Relaxed structures from a DFT study of these cases:
- dicarbonyl(methylcyclopentadienyl)(nitrosyl)molybdenum adsorbed on a full inhibitor layer of acetylacetone (enol) (bound by Hacac + OH* → C5H7O2* + H2O; 3.6 per nm²) on amorphous Al2O3 with 7.2 OH per nm²
- the reaction [C5H7O2]* + Mo(MeCp)(CO)2(NO) → [C5H7O2]Mo(MeCp)(CO)(NO)* + CO (Mo(MeCp)(CO)2(NO) = dicarbonyl(methylcyclopentadienyl)(nitrosyl)molybdenum) at a full inhibitor layer of acetylacetone (enol) (bound by Hacac + OH* → C5H7O2* + H2O; 3.6 per nm²) on amorphous Al2O3 with 7.2 OH per nm²
- the reaction Mo(MeCp)(CO)2(NO) → Mo(MeCp)(CO)(NO)* + CO (Mo(MeCp)(CO)2(NO) = dicarbonyl(methylcyclopentadienyl)(nitrosyl)molybdenum) at a full inhibitor layer of acetylacetone (enol) (bound by Hacac + OH* → C5H7O2* + H2O; 3.6 per nm²) on amorphous Al2O3 with 7.2 OH per nm²
- the reaction O-H* + Mo(MeCp)(CO)2(NO) → O-Mo(CO)2(NO)* + MeCpH (Mo(MeCp)(CO)2(NO) = dicarbonyl(methylcyclopentadienyl)(nitrosyl)molybdenum) at a full inhibitor layer of acetylacetone (enol) (bound by Hacac + OH* → C5H7O2* + H2O; 3.6 per nm²) on amorphous Al2O3 with 7.2 OH per nm²
- dicarbonyl(methylcyclopentadienyl)(nitrosyl)molybdenum adsorbed on a full inhibitor layer of acetylacetone (enol) (bound by Hacac + OH* → C5H7O2* + H2O; 3.6 per nm²), less one molecule per cell, on amorphous Al2O3 with 7.2 OH per nm²
- the reaction O-H* + Mo(MeCp)(CO)2(NO) → O-Mo(CO)2(NO)* + MeCpH (Mo(MeCp)(CO)2(NO) = dicarbonyl(methylcyclopentadienyl)(nitrosyl)molybdenum) at a full inhibitor layer of acetylacetone (enol) (bound by Hacac + OH* → C5H7O2* + H2O; 3.6 per nm²), less one molecule per cell, on amorphous Al2O3 with 7.2 OH per nm²
- the reaction Mo(MeCp)(CO)2(NO) → Mo(MeCp)(CO)(NO)* + CO (Mo(MeCp)(CO)2(NO) = dicarbonyl(methylcyclopentadienyl)(nitrosyl)molybdenum) at a full inhibitor layer of acetylacetone (enol) (bound by Hacac + OH* → C5H7O2* + H2O; 3.6 per nm²), less one molecule per cell, on amorphous Al2O3 with 7.2 OH per nm²
- the reaction [C5H7O2]* + Mo(MeCp)(CO)2(NO) → [C5H7O2]Mo(MeCp)(CO)(NO)* + CO (Mo(MeCp)(CO)2(NO) = dicarbonyl(methylcyclopentadienyl)(nitrosyl)molybdenum) at a full inhibitor layer of acetylacetone (enol) (bound by Hacac + OH* → C5H7O2* + H2O; 3.6 per nm²), less one molecule per cell, on amorphous Al2O3 with 7.2 OH per nm²

They can include metastable forms and reference structures, such as a clean host or a free molecule. Learned potentials proposed many of the starting structures, and made any amorphous part.

A slab (Al36C15H32O64), relaxed in r2SCAN+rVV10 with the first 52 atoms held:
147
Lattice="10.3634 0 0 -0.0736 10.699 0 0 0 30" pbc="T T F"
H 0.559 4.656 6
H 9.607 0.713 6.199
H 5.632 10.403 6.731
O 0.467 5.129 6.829
O 9.748 10.666 6.761
H 9.216 6.821 7.071
O 5.081 10.394 7.52
H 5.85 3.325 7.611
H 1.074 0.032 7.696
O 8.667 6.339 7.703
O 9.895 2.857 7.856
O 7.309 9.059 7.923
O 7.394 1.112 8.008
O 5.21 2.731 8.013
O 2.407 3.369 8.13
Al 9.449 4.684 8.081
Al 1.776 5.05 8.104
O 2.843 6.349 8.106
Al 8.641 10.293 8.097
O 1.708 0.529 8.281
Al 1.059 2.227 8.485
Al 5.694 1.061 8.626
O 7.882 4.029 8.639
O 9.609 8.793 8.656
Al 8.473 2.212 8.85
Al 5.698 9.097 8.78
Al 8.071 7.672 8.858
O 3.776 9.044 9.201
Al 3.864 3.176 9.336
O 0.419 4.942 9.326
O 9.387 0.712 9.424
Al 3.141 7.388 9.432
O 4.031 1.361 9.509
O 6.329 7.542 9.528
Al 2.936 10.63 9.5
O 5.972 10.427 9.972
Al 6.879 4.149 10.114
O 0.801 2.328 10.245
O 5.134 4.168 10.174
Al 10.305 8.272 10.16
O 1.593 7.613 10.329
O 9.011 7.104 10.36
O 7.605 2.534 10.503
O 2.728 4.054 10.619
Al 0.226 0.58 10.739
O 4.096 6.629 10.674
Al 0.954 4.024 10.781
O 1.936 10.629 10.955
O 7.274 5.504 11.122
Al 5.875 6.843 11.183
O 9.971 9.604 11.252
Al 4.009 4.947 11.604
Al 5.901 10.114 11.639
Al 8.885 5.951 11.721
O 10.024 4.573 11.916
Al 8.028 1.829 12.084
Al 2.002 7.263 12.069
O 9.713 1.263 12.225
O 6.43 8.445 12.193
O 4.392 10.482 12.499
O 6.834 0.624 12.557
O 2.496 5.649 12.552
O 5.228 5.988 12.619
O 0.266 7.398 12.614
O 4.558 3.532 12.722
Al 2.547 10.396 12.686
Al 10.098 9.103 12.894
O 2.716 8.54 13.068
O 7.736 3.164 13.189
O 2.355 1.367 13.38
O 8.615 5.921 13.593
O 0.836 10.225 13.578
Al 6.059 3.288 13.743
Al 0.32 1.194 13.767
Al 3.531 2.566 13.805
Al 9.582 4.311 13.778
Al 7.127 8.449 13.877
Al 5.395 0.212 14.006
O 0.36 2.954 14.03
O 8.882 8.523 14.017
Al 2.306 5.318 14.279
Al 5.17 6.113 14.323
Al 10.014 6.988 14.388
O 5.089 1.88 14.47
H 1.203 3.241 14.487
O 0.59 5.485 14.497
O 6.717 9.972 14.692
O 2.733 3.742 14.798
O 6.537 7.116 14.84
O 6.048 4.655 14.851
O 3.516 6.556 14.872
Al 2.894 8.313 14.932
O 4.016 9.882 14.942
O 9.358 1.02 15.073
O 1.001 8.066 15.14
Al 7.572 5.565 15.332
O 8.74 4.142 15.443
H 0.632 8.819 15.622
Al 7.947 0.058 15.808
H 4.172 9.88 15.901
O 7.359 1.771 16.051
Al 9.055 2.546 16.108
O 9.119 6.635 16.087
O 0.514 2.516 16.609
H 6.657 1.976 16.671
O 3.081 8.495 16.741
O 9.125 9.832 16.827
H 3.029 2.812 16.946
H 0.994 5.159 16.859
H 1.29 6.887 16.968
O 6.824 5.691 17.077
H 2.74 1.096 17.179
C 9.619 6.233 17.233
H 3.313 7.66 17.15
O 6.571 10.328 17.209
C 0.721 6.069 17.404
C 2.583 2.083 17.629
C 1.113 2.332 17.712
H 0.805 8.816 17.92
O 8.678 2.665 17.976
C 9.116 9.466 18.06
C 7.411 5.767 18.188
C 8.799 5.924 18.304
C 6.715 9.797 18.349
H 0.968 5.94 18.457
H 3.063 2.106 18.606
H 4.695 9.183 18.552
C 0.091 9.178 18.66
C 7.964 9.39 18.838
C 0.438 2.339 18.942
C 9.422 2.514 19.002
H 0.489 10.127 19.037
C 5.471 9.648 19.168
H 9.265 5.751 19.263
H 6.023 4.69 19.385
C 6.545 5.649 19.404
H 5.782 6.429 19.357
H 5.1 10.643 19.432
H 0.02 8.484 19.497
H 8.041 9.001 19.844
H 0.996 2.195 19.857
H 5.636 9.077 20.081
H 8.024 1.657 20.344
C 8.71 2.509 20.321
H 7.108 5.75 20.331
H 8.103 3.412 20.408
H 9.394 2.442 21.164

A slab (Al36C23H39MoNO67), relaxed in r2SCAN+rVV10 with the first 52 atoms held:
167
Lattice="10.3634 0 0 -0.0736 10.699 0 0 0 32.5" pbc="T T F"
H 0.559 4.656 6
H 9.607 0.713 6.199
H 5.632 10.403 6.731
O 0.467 5.129 6.829
O 9.748 10.666 6.761
H 9.216 6.821 7.071
O 5.081 10.394 7.52
H 5.85 3.325 7.611
H 1.074 0.032 7.696
O 8.667 6.339 7.703
O 9.895 2.857 7.856
O 7.309 9.059 7.923
O 7.394 1.112 8.008
O 5.21 2.731 8.013
O 2.407 3.369 8.13
Al 9.449 4.684 8.081
Al 1.776 5.05 8.104
O 2.843 6.349 8.106
Al 8.641 10.293 8.097
O 1.708 0.529 8.281
Al 1.059 2.227 8.485
Al 5.694 1.061 8.626
O 7.882 4.029 8.639
O 9.609 8.793 8.656
Al 8.473 2.212 8.85
Al 5.698 9.097 8.78
Al 8.071 7.672 8.858
O 3.776 9.044 9.201
Al 3.864 3.176 9.336
O 0.419 4.942 9.326
O 9.387 0.712 9.424
Al 3.141 7.388 9.432
O 4.031 1.361 9.509
O 6.329 7.542 9.528
Al 2.936 10.63 9.5
O 5.972 10.427 9.972
Al 6.879 4.149 10.114
O 0.801 2.328 10.245
O 5.134 4.168 10.174
Al 10.305 8.272 10.16
O 1.593 7.613 10.329
O 9.011 7.104 10.36
O 7.605 2.534 10.503
O 2.728 4.054 10.619
Al 0.226 0.58 10.739
O 4.096 6.629 10.674
Al 0.954 4.024 10.781
O 1.936 10.629 10.955
O 7.274 5.504 11.122
Al 5.875 6.843 11.183
O 9.971 9.604 11.252
Al 4.009 4.947 11.604
Al 5.917 10.114 11.646
Al 8.886 5.956 11.726
O 10.017 4.571 11.915
Al 8.04 1.827 12.077
Al 1.982 7.257 12.058
O 9.727 1.265 12.237
O 6.426 8.445 12.223
O 2.478 5.646 12.532
O 4.404 10.492 12.505
O 6.878 0.597 12.573
O 5.226 5.988 12.618
O 0.241 7.393 12.603
O 4.579 3.524 12.71
Al 2.558 10.386 12.669
Al 10.101 9.103 12.898
O 2.722 8.533 13.034
O 7.75 3.153 13.193
O 2.366 1.364 13.372
O 8.604 5.928 13.596
O 0.854 10.228 13.556
Al 0.397 1.219 13.741
Al 6.072 3.28 13.749
Al 3.548 2.564 13.791
Al 9.558 4.3 13.787
Al 7.111 8.448 13.92
Al 5.381 0.194 14.035
O 0.376 2.969 14.015
O 8.87 8.566 14.033
Al 2.285 5.316 14.253
Al 5.171 6.098 14.321
Al 9.989 6.984 14.391
O 5.095 1.871 14.467
H 1.209 3.267 14.486
O 0.573 5.483 14.506
O 2.736 3.746 14.75
O 3.511 6.533 14.845
O 6.705 9.984 14.758
O 6.045 4.648 14.85
O 6.522 7.108 14.88
Al 2.888 8.281 14.884
O 4.047 9.818 14.942
O 0.991 8.059 15.061
O 9.524 1.036 15.169
O 8.711 4.126 15.446
Al 7.561 5.551 15.379
H 0.707 8.784 15.637
Al 8.059 0.116 15.667
H 4.204 9.807 15.905
O 7.391 1.733 16.037
O 9.087 6.655 16.089
Al 9.094 2.576 16.196
C 1.442 10.637 16.584
O 2.309 0.736 16.672
H 6.681 1.933 16.654
O 0.503 2.997 16.689
O 3.005 8.424 16.685
H 1.199 5.756 16.785
H 2.809 4.017 16.865
H 3.262 7.572 17.039
O 6.857 5.532 17.136
O 8.354 9.929 17.093
H 1.123 7.432 17.23
C 9.614 6.337 17.254
C 0.712 6.455 17.469
C 1.046 3.246 17.812
C 2.49 3.63 17.831
O 5.454 10.039 17.922
O 8.721 2.404 18.03
H 3.082 2.73 18.003
H 5.352 7.139 18.021
C 7.498 5.543 18.223
H 0.077 8.886 18.232
O 5.606 2.709 18.266
C 8.859 5.862 18.301
C 8.378 9.442 18.307
H 0.959 6.19 18.496
H 2.704 4.323 18.646
C 5.902 9.074 18.653
C 5.087 7.818 18.839
H 4.024 8.013 18.794
C 5.358 1.774 18.902
H 2.361 9.249 18.871
C 9.745 9.377 18.91
C 0.369 3.096 19.028
C 7.304 8.979 19.004
H 10.126 10.397 19.043
C 9.438 2.599 19.073
H 2.04 1.168 19.16
H 9.359 5.715 19.247
H 5.723 5.066 19.317
C 6.792 5.15 19.481
H 7.171 4.176 19.794
H 5.338 7.33 19.778
C 2.612 9.827 19.751
Mo 4.869 0.143 19.875
C 2.513 0.52 19.878
H 7.526 8.463 19.931
H 9.752 8.876 19.877
H 0.897 3.28 19.953
H 7.014 5.857 20.281
C 8.836 2.197 20.379
H 7.753 2.284 20.354
H 9.051 1.138 20.55
H 3.127 3.081 20.937
C 3.255 9.35 20.926
N 6.288 0.219 20.958
C 3.073 0.945 21.125
H 3.517 8.328 21.145
H 9.251 2.76 21.214
C 3.019 2.318 21.709
O 7.092 0.172 21.828
C 3.489 10.471 21.767
H 2.063 2.485 22.217
H 3.815 2.464 22.439
H 3.979 10.449 22.73

A slab (Al36C22H39MoNO66), relaxed in r2SCAN+rVV10 with the first 52 atoms held:
165
Lattice="10.3634 0 0 -0.0736 10.699 0 0 0 32.5" pbc="T T F"
H 0.559 4.656 6
H 9.607 0.713 6.199
H 5.632 10.403 6.731
O 0.467 5.129 6.829
O 9.748 10.666 6.761
H 9.216 6.821 7.071
O 5.081 10.394 7.52
H 5.85 3.325 7.611
H 1.074 0.032 7.696
O 8.667 6.339 7.703
O 9.895 2.857 7.856
O 7.309 9.059 7.923
O 7.394 1.112 8.008
O 5.21 2.731 8.013
O 2.407 3.369 8.13
Al 9.449 4.684 8.081
Al 1.776 5.05 8.104
O 2.843 6.349 8.106
Al 8.641 10.293 8.097
O 1.708 0.529 8.281
Al 1.059 2.227 8.485
Al 5.694 1.061 8.626
O 7.882 4.029 8.639
O 9.609 8.793 8.656
Al 8.473 2.212 8.85
Al 5.698 9.097 8.78
Al 8.071 7.672 8.858
O 3.776 9.044 9.201
Al 3.864 3.176 9.336
O 0.419 4.942 9.326
O 9.387 0.712 9.424
Al 3.141 7.388 9.432
O 4.031 1.361 9.509
O 6.329 7.542 9.528
Al 2.936 10.63 9.5
O 5.972 10.427 9.972
Al 6.879 4.149 10.114
O 0.801 2.328 10.245
O 5.134 4.168 10.174
Al 10.305 8.272 10.16
O 1.593 7.613 10.329
O 9.011 7.104 10.36
O 7.605 2.534 10.503
O 2.728 4.054 10.619
Al 0.226 0.58 10.739
O 4.096 6.629 10.674
Al 0.954 4.024 10.781
O 1.936 10.629 10.955
O 7.274 5.504 11.122
Al 5.875 6.843 11.183
O 9.971 9.604 11.252
Al 4.009 4.947 11.604
Al 5.925 10.097 11.634
Al 8.886 5.957 11.726
O 10.015 4.57 11.912
Al 8.038 1.827 12.075
Al 1.983 7.262 12.063
O 9.722 1.262 12.234
O 6.435 8.434 12.214
O 2.491 5.657 12.546
O 4.406 10.484 12.46
O 6.865 0.599 12.568
O 5.225 5.998 12.63
O 0.236 7.389 12.607
O 4.574 3.53 12.699
Al 2.563 10.388 12.676
Al 10.099 9.102 12.903
O 2.711 8.537 13.044
O 7.736 3.152 13.185
O 2.366 1.373 13.365
O 8.6 5.917 13.602
O 0.86 10.223 13.554
Al 0.396 1.203 13.742
Al 6.061 3.295 13.737
Al 3.536 2.584 13.784
Al 9.575 4.294 13.778
Al 7.105 8.433 13.914
Al 5.387 0.223 13.971
O 0.379 2.955 14.002
O 8.862 8.56 14.038
Al 2.298 5.353 14.276
Al 5.163 6.12 14.338
Al 9.984 6.968 14.392
O 5.087 1.883 14.452
H 1.202 3.263 14.475
O 0.575 5.469 14.485
O 6.666 9.969 14.721
O 2.752 3.776 14.757
O 6.038 4.654 14.847
O 3.511 6.598 14.878
O 6.536 7.102 14.9
Al 2.839 8.343 14.912
O 3.985 9.915 14.873
O 9.485 0.989 15.125
O 0.965 8.039 15.066
O 8.732 4.094 15.432
Al 7.575 5.526 15.368
Al 8.015 0.103 15.619
H 0.709 8.658 15.759
H 3.975 10.154 15.809
O 7.373 1.726 16.017
O 9.131 6.605 16.11
Al 9.092 2.528 16.161
O 0.53 2.748 16.623
H 6.687 1.927 16.661
O 2.704 8.678 16.674
H 1.227 5.47 16.76
H 2.91 3.736 16.951
O 6.91 5.449 17.13
H 3.506 8.949 17.137
O 8.184 9.966 17.102
C 9.69 6.186 17.231
H 1.287 7.17 17.167
H 3.042 2.055 17.344
C 0.801 6.229 17.423
C 1.132 2.86 17.739
C 2.613 2.999 17.698
H 5.183 6.716 17.848
O 5.256 9.65 17.799
O 8.717 2.407 18.007
H -0.014 8.869 17.957
C 8.24 9.198 18.15
C 7.575 5.381 18.2
C 8.945 5.662 18.264
O 5.604 2.392 18.365
C 5.771 8.654 18.447
H 1.043 5.962 18.451
H 3.874 7.612 18.609
H 3.031 3.227 18.675
C 4.939 7.413 18.656
C 7.181 8.546 18.719
C 9.613 9.081 18.736
C 5.33 1.409 18.916
C 9.477 2.47 19.032
C 0.466 2.782 18.966
H 2.214 8.831 18.993
H 1.969 0.748 19.171
H 9.464 5.434 19.185
H 9.895 10.051 19.162
H 5.812 4.822 19.271
C 6.877 4.927 19.443
H 7.437 7.872 19.528
H 9.677 8.329 19.52
H 5.182 6.928 19.599
H 7.274 3.952 19.72
C 2.547 9.434 19.826
Mo 4.757 10.447 19.815
C 2.47 0.134 19.901
H 1.034 2.845 19.883
H 7.798 1.963 20.263
H 7.075 5.609 20.272
C 8.867 2.137 20.359
H 9.321 1.224 20.753
N 6.278 10.433 20.753
H 3.19 2.738 20.891
C 3.251 8.991 20.976
C 3.1 0.598 21.105
H 9.057 2.927 21.089
H 3.514 7.973 21.214
O 7.206 10.336 21.482
C 3.075 1.982 21.668
C 3.542 10.142 21.761
H 2.128 2.171 22.185
H 3.88 2.12 22.39
H 4.074 10.149 22.701
